Relaxed structures from a DFT study of SiI3OCH3 adsorbed on Si-terminated TaSi2(10-12)

They can include metastable forms and reference structures, such as a clean host or a free molecule. Learned potentials proposed many of the starting structures, and made any amorphous part.

A slab (CH3I3OSi61Ta27), relaxed in rev-vdW-DF2 with the first 45 atoms held:
96
Lattice="14.3049 0 0 -4.6427 10.6756 0 0 0 27.5" pbc="T T F"
Si 10.787 1.638 6
Si 6.519 2.264 6.038
Si -0.298 5.197 6
Si 9.74 5.822 6.038
Si 2.923 8.755 6
Si -1.344 9.381 6.038
Si 13.721 0.529 6.488
Si 2.636 4.087 6.488
Si 5.857 7.646 6.488
Ta 8.317 0.564 6.88
Si 4.068 1.101 6.86
Ta 11.538 4.123 6.88
Si 7.289 4.66 6.86
Ta 0.454 7.681 6.88
Si 10.509 8.218 6.86
Ta 0.257 3.004 7.31
Ta 3.478 6.563 7.31
Ta 6.698 10.121 7.31
Ta 1.67 0.107 7.74
Ta 4.891 3.665 7.74
Ta 8.112 7.224 7.74
Si 9.069 3.049 7.759
Si -2.015 6.607 7.759
Si 1.205 10.166 7.759
Si 12.182 1.921 8.132
Si 1.098 5.48 8.132
Si 4.319 9.038 8.132
Si 6.761 2.045 8.581
Si 2.493 2.671 8.62
Si 9.981 5.604 8.581
Si 5.714 6.229 8.62
Si -1.103 9.162 8.581
Si 8.935 9.788 8.62
Si 9.695 0.936 9.069
Si -1.389 4.494 9.069
Si 1.831 8.053 9.069
Si 0.042 1.508 9.442
Si 3.263 5.067 9.442
Si 6.483 8.625 9.442
Ta 4.291 0.971 9.461
Ta 7.512 4.53 9.461
Ta 10.733 8.088 9.461
Ta 10.536 3.411 9.891
Ta -0.548 6.97 9.891
Ta 2.672 10.528 9.891
Ta 11.949 0.518 10.301
Si 5.046 3.443 10.309
Ta 0.864 4.077 10.306
Si 8.268 7.002 10.311
Ta 4.085 7.632 10.303
Si -2.818 10.573 10.307
Si 8.179 2.329 10.695
Si 11.4 5.875 10.733
Si 0.317 9.445 10.692
Si 12.774 3.096 11.168
Si 1.693 6.641 11.174
Si 9.148 9.582 11.249
Si 4.919 10.201 11.173
Si 2.709 2.467 11.255
Si 5.93 6.021 11.252
Si 5.648 1.365 11.717
Si 8.898 4.922 11.718
Si -2.197 8.507 11.664
Ta 0.295 1.41 12.017
Ta 3.514 4.972 12.024
Ta 6.734 8.526 12.022
Si 10.408 1.913 12.205
Si -0.685 5.494 12.243
Si 2.543 9.04 12.204
Ta 3.326 0.242 12.382
Ta 6.55 3.794 12.376
Ta 9.766 7.369 12.392
Ta 7.913 0.904 12.832
Ta 0.057 8.044 12.84
Si 12.218 0.224 12.944
Si 1.134 3.83 12.941
Ta 11.159 4.468 12.939
Si 4.362 7.357 12.946
Si 4.146 2.671 13.245
Si 7.388 6.226 13.235
Si -3.707 9.795 13.234
Si 12.784 2.573 13.53
Si 8.831 3.289 13.575
Si 1.684 6.211 13.577
Si -2.224 7.002 13.581
Si 4.854 9.709 13.569
Si 1.002 10.43 13.618
I 11.335 5.08 15.96
H 1.125 2.535 16.183
H 0.299 4.127 16.248
I 10.367 1.192 16.47
O -0.884 2.423 16.564
C 0.365 3.127 16.708
Si 11.97 2.91 17.137
H 0.629 3.22 17.772
I 12.084 3.398 19.546

A slab (CH3I3OSi61Ta27), relaxed in rev-vdW-DF2 with the first 45 atoms held:
96
Lattice="14.3049 0 0 -4.6427 10.6756 0 0 0 27.5" pbc="T T F"
Si 10.787 1.638 6
Si 6.519 2.264 6.038
Si -0.298 5.197 6
Si 9.74 5.822 6.038
Si 2.923 8.755 6
Si -1.344 9.381 6.038
Si 13.721 0.529 6.488
Si 2.636 4.087 6.488
Si 5.857 7.646 6.488
Ta 8.317 0.564 6.88
Si 4.068 1.101 6.86
Ta 11.538 4.123 6.88
Si 7.289 4.66 6.86
Ta 0.454 7.681 6.88
Si 10.509 8.218 6.86
Ta 0.257 3.004 7.31
Ta 3.478 6.563 7.31
Ta 6.698 10.121 7.31
Ta 1.67 0.107 7.74
Ta 4.891 3.665 7.74
Ta 8.112 7.224 7.74
Si 9.069 3.049 7.759
Si -2.015 6.607 7.759
Si 1.205 10.166 7.759
Si 12.182 1.921 8.132
Si 1.098 5.48 8.132
Si 4.319 9.038 8.132
Si 6.761 2.045 8.581
Si 2.493 2.671 8.62
Si 9.981 5.604 8.581
Si 5.714 6.229 8.62
Si -1.103 9.162 8.581
Si 8.935 9.788 8.62
Si 9.695 0.936 9.069
Si -1.389 4.494 9.069
Si 1.831 8.053 9.069
Si 0.042 1.508 9.442
Si 3.263 5.067 9.442
Si 6.483 8.625 9.442
Ta 4.291 0.971 9.461
Ta 7.512 4.53 9.461
Ta 10.733 8.088 9.461
Ta 10.536 3.411 9.891
Ta -0.548 6.97 9.891
Ta 2.672 10.528 9.891
Ta 11.948 0.519 10.306
Si 5.047 3.443 10.311
Ta 0.865 4.073 10.303
Si 8.266 7.015 10.307
Ta 4.085 7.635 10.301
Si -2.817 10.56 10.309
Si 8.18 2.317 10.733
Si 11.401 5.887 10.692
Si 0.315 9.446 10.695
Si 12.777 3.082 11.174
Si 5.927 6.024 11.249
Si 1.698 6.643 11.173
Si 4.911 10.213 11.167
Si 2.709 2.463 11.252
Si 9.15 9.584 11.256
Si 5.678 1.364 11.717
Si 8.887 4.948 11.664
Si -2.215 8.482 11.717
Ta 0.293 1.414 12.024
Ta 3.513 4.967 12.022
Ta 6.737 8.527 12.017
Si 10.399 1.935 12.243
Si -0.678 5.482 12.203
Si 2.545 9.03 12.205
Ta 3.329 0.236 12.376
Ta 6.545 3.81 12.392
Ta 9.767 7.359 12.382
Ta 11.141 4.485 12.841
Ta 0.049 8.021 12.832
Si 12.218 0.272 12.942
Ta 7.938 0.91 12.939
Si 1.142 3.798 12.946
Si 4.354 7.341 12.943
Si 4.168 2.668 13.235
Si 7.377 6.237 13.234
Si -3.717 9.788 13.245
Si 4.921 9.69 13.529
Si 12.768 2.652 13.577
Si 8.86 3.443 13.581
Si 1.633 6.15 13.569
Si -2.219 6.871 13.618
Si 0.968 10.407 13.575
I 8.124 1.518 15.958
H 7.559 9.622 16.184
H 11.387 0.544 16.262
I 2.489 8.31 16.457
O 5.549 9.522 16.566
C 6.803 10.216 16.714
Si 4.099 10.017 17.135
H 7.068 10.3 17.778
I 4.208 10.505 19.545

A slab (CH3I3OSi61Ta27), relaxed in rev-vdW-DF2 with the first 45 atoms held:
96
Lattice="14.3049 0 0 -4.6427 10.6756 0 0 0 27.5" pbc="T T F"
Si 10.787 1.638 6
Si 6.519 2.264 6.038
Si -0.298 5.197 6
Si 9.74 5.822 6.038
Si 2.923 8.755 6
Si -1.344 9.381 6.038
Si 13.721 0.529 6.488
Si 2.636 4.087 6.488
Si 5.857 7.646 6.488
Ta 8.317 0.564 6.88
Si 4.068 1.101 6.86
Ta 11.538 4.123 6.88
Si 7.289 4.66 6.86
Ta 0.454 7.681 6.88
Si 10.509 8.218 6.86
Ta 0.257 3.004 7.31
Ta 3.478 6.563 7.31
Ta 6.698 10.121 7.31
Ta 1.67 0.107 7.74
Ta 4.891 3.665 7.74
Ta 8.112 7.224 7.74
Si 9.069 3.049 7.759
Si -2.015 6.607 7.759
Si 1.205 10.166 7.759
Si 12.182 1.921 8.132
Si 1.098 5.48 8.132
Si 4.319 9.038 8.132
Si 6.761 2.045 8.581
Si 2.493 2.671 8.62
Si 9.981 5.604 8.581
Si 5.714 6.229 8.62
Si -1.103 9.162 8.581
Si 8.935 9.788 8.62
Si 9.695 0.936 9.069
Si -1.389 4.494 9.069
Si 1.831 8.053 9.069
Si 0.042 1.508 9.442
Si 3.263 5.067 9.442
Si 6.483 8.625 9.442
Ta 4.291 0.971 9.461
Ta 7.512 4.53 9.461
Ta 10.733 8.088 9.461
Ta 10.536 3.411 9.891
Ta -0.548 6.97 9.891
Ta 2.672 10.528 9.891
Ta 11.947 0.518 10.303
Si 5.048 3.444 10.308
Ta 0.865 4.074 10.302
Si 8.268 7.011 10.307
Ta 4.086 7.635 10.303
Si -2.821 10.559 10.306
Si 8.181 2.324 10.727
Si 11.4 5.886 10.692
Si 0.315 9.441 10.695
Si 2.704 2.466 11.25
Si 12.778 3.082 11.172
Si 1.696 6.64 11.174
Si 4.91 10.212 11.174
Si 5.926 6.024 11.25
Si 9.149 9.582 11.255
Si 5.67 1.367 11.723
Si 8.88 4.941 11.681
Si -2.217 8.481 11.718
Ta 0.292 1.414 12.025
Ta 3.513 4.97 12.023
Ta 6.736 8.527 12.015
Si 10.41 1.925 12.23
Si -0.679 5.479 12.207
Si 2.555 9.036 12.213
Ta 3.318 0.239 12.37
Ta 6.546 3.809 12.38
Ta 9.766 7.357 12.384
Ta 11.135 4.478 12.833
Ta 0.047 8.015 12.836
Si 12.225 0.265 12.938
Ta 7.931 0.918 12.931
Si 1.137 3.815 12.946
Si 4.365 7.348 12.95
Si 4.154 2.675 13.232
Si 7.378 6.23 13.235
Si -3.716 9.787 13.244
Si 4.927 9.709 13.544
Si 12.764 2.654 13.578
Si 8.865 3.39 13.58
Si 1.66 6.179 13.575
Si -2.222 6.868 13.617
Si 0.941 10.378 13.559
I 7.413 1.017 15.94
H 12.271 0.249 16.218
H 5.998 10.18 16.232
C 11.308 0.216 16.746
O 10.762 1.544 16.707
Si 9.332 2.004 17.344
I 9.312 4.447 17.305
H 6.82 10.569 17.786
I 9.04 1.117 19.628

A slab (CH3I3OSi61Ta27), relaxed in rev-vdW-DF2 with the first 45 atoms held:
96
Lattice="14.3049 0 0 -4.6427 10.6756 0 0 0 27.5" pbc="T T F"
Si 10.787 1.638 6
Si 6.519 2.264 6.038
Si -0.298 5.197 6
Si 9.74 5.822 6.038
Si 2.923 8.755 6
Si -1.344 9.381 6.038
Si 13.721 0.529 6.488
Si 2.636 4.087 6.488
Si 5.857 7.646 6.488
Ta 8.317 0.564 6.88
Si 4.068 1.101 6.86
Ta 11.538 4.123 6.88
Si 7.289 4.66 6.86
Ta 0.454 7.681 6.88
Si 10.509 8.218 6.86
Ta 0.257 3.004 7.31
Ta 3.478 6.563 7.31
Ta 6.698 10.121 7.31
Ta 1.67 0.107 7.74
Ta 4.891 3.665 7.74
Ta 8.112 7.224 7.74
Si 9.069 3.049 7.759
Si -2.015 6.607 7.759
Si 1.205 10.166 7.759
Si 12.182 1.921 8.132
Si 1.098 5.48 8.132
Si 4.319 9.038 8.132
Si 6.761 2.045 8.581
Si 2.493 2.671 8.62
Si 9.981 5.604 8.581
Si 5.714 6.229 8.62
Si -1.103 9.162 8.581
Si 8.935 9.788 8.62
Si 9.695 0.936 9.069
Si -1.389 4.494 9.069
Si 1.831 8.053 9.069
Si 0.042 1.508 9.442
Si 3.263 5.067 9.442
Si 6.483 8.625 9.442
Ta 4.291 0.971 9.461
Ta 7.512 4.53 9.461
Ta 10.733 8.088 9.461
Ta 10.536 3.411 9.891
Ta -0.548 6.97 9.891
Ta 2.672 10.528 9.891
Ta 11.947 0.519 10.299
Si 5.048 3.445 10.31
Ta 0.866 4.074 10.303
Si 8.268 7.01 10.308
Ta 4.085 7.634 10.302
Si -2.819 10.56 10.307
Si 8.182 2.321 10.731
Si 11.4 5.885 10.692
Si 0.315 9.444 10.695
Si 12.778 3.082 11.171
Si 1.697 6.64 11.172
Si 4.911 10.211 11.17
Si 2.706 2.466 11.254
Si 5.928 6.022 11.251
Si 9.148 9.582 11.254
Si 5.67 1.367 11.715
Si 8.883 4.94 11.679
Si -2.217 8.482 11.718
Ta 0.291 1.413 12.025
Ta 3.514 4.97 12.023
Ta 6.734 8.528 12.018
Si 10.408 1.928 12.242
Si -0.68 5.481 12.204
Si 2.557 9.03 12.211
Ta 3.322 0.237 12.371
Ta 6.547 3.806 12.39
Ta 9.767 7.357 12.383
Ta 11.139 4.482 12.841
Ta 0.047 8.017 12.835
Si 12.226 0.264 12.932
Ta 7.93 0.915 12.927
Si 1.138 3.809 12.945
Si 4.361 7.358 12.945
Si 4.165 2.669 13.236
Si 7.377 6.234 13.237
Si -3.72 9.785 13.246
Si 4.943 9.727 13.545
Si 12.767 2.653 13.573
Si 8.866 3.407 13.59
Si 1.648 6.168 13.568
Si -2.22 6.871 13.619
Si 0.959 10.386 13.553
H 2.403 8.748 15.894
I 7.692 1.385 16.019
H 3.293 7.238 16.267
C 3.086 8.259 16.609
O 4.348 8.95 16.647
I 11.561 0.309 16.753
Si 4.589 10.455 17.223
H 2.626 8.232 17.608
I 4.026 10.607 19.608

A slab (CH3I3OSi61Ta27), relaxed in rev-vdW-DF2 with the first 45 atoms held:
96
Lattice="14.3049 0 0 -4.6427 10.6756 0 0 0 27.5" pbc="T T F"
Si 10.787 1.638 6
Si 6.519 2.264 6.038
Si -0.298 5.197 6
Si 9.74 5.822 6.038
Si 2.923 8.755 6
Si -1.344 9.381 6.038
Si 13.721 0.529 6.488
Si 2.636 4.087 6.488
Si 5.857 7.646 6.488
Ta 8.317 0.564 6.88
Si 4.068 1.101 6.86
Ta 11.538 4.123 6.88
Si 7.289 4.66 6.86
Ta 0.454 7.681 6.88
Si 10.509 8.218 6.86
Ta 0.257 3.004 7.31
Ta 3.478 6.563 7.31
Ta 6.698 10.121 7.31
Ta 1.67 0.107 7.74
Ta 4.891 3.665 7.74
Ta 8.112 7.224 7.74
Si 9.069 3.049 7.759
Si -2.015 6.607 7.759
Si 1.205 10.166 7.759
Si 12.182 1.921 8.132
Si 1.098 5.48 8.132
Si 4.319 9.038 8.132
Si 6.761 2.045 8.581
Si 2.493 2.671 8.62
Si 9.981 5.604 8.581
Si 5.714 6.229 8.62
Si -1.103 9.162 8.581
Si 8.935 9.788 8.62
Si 9.695 0.936 9.069
Si -1.389 4.494 9.069
Si 1.831 8.053 9.069
Si 0.042 1.508 9.442
Si 3.263 5.067 9.442
Si 6.483 8.625 9.442
Ta 4.291 0.971 9.461
Ta 7.512 4.53 9.461
Ta 10.733 8.088 9.461
Ta 10.536 3.411 9.891
Ta -0.548 6.97 9.891
Ta 2.672 10.528 9.891
Ta 11.945 0.516 10.298
Si 5.043 3.439 10.314
Ta 0.867 4.073 10.302
Si 8.264 6.997 10.31
Ta 4.085 7.63 10.301
Si -2.804 10.562 10.331
Si 8.18 2.324 10.695
Si 11.399 5.885 10.697
Si 0.307 9.447 10.704
Si 12.772 3.089 11.178
Si 1.688 6.645 11.176
Si 9.128 9.559 11.209
Si 4.916 10.201 11.17
Si 2.688 2.444 11.277
Si 5.923 6.016 11.261
Si 5.646 1.341 11.725
Si 8.876 4.916 11.71
Si -2.22 8.483 11.73
Ta 0.266 1.403 12.01
Ta 3.503 4.978 12.018
Ta 6.728 8.525 12.02
Si 10.406 1.921 12.205
Si -0.687 5.481 12.204
Si 2.553 9.028 12.193
Ta 6.558 3.787 12.383
Ta 9.762 7.343 12.382
Ta 3.314 0.23 12.464
Ta 7.918 0.91 12.838
Ta 11.134 4.471 12.842
Ta 0.049 8.024 12.838
Si 12.22 0.253 12.94
Si 1.103 3.804 12.949
Si 4.352 7.377 12.945
Si 4.212 2.74 13.197
Si 7.386 6.227 13.238
Si -3.817 9.783 13.21
Si 12.739 2.617 13.581
Si 8.875 3.311 13.618
Si 1.65 6.166 13.576
Si -2.216 6.864 13.617
Si 4.906 9.757 13.57
Si 1.054 10.383 13.612
I 2.902 0.93 15.609
H -0.607 8.522 16.513
I 8.8 10.208 16.644
H -1.373 6.95 16.895
O -2.665 8.537 16.917
C -1.345 8.016 17.154
Si -3.109 10.089 17.151
H -1.07 8.137 18.213
I 2 0.141 19.461
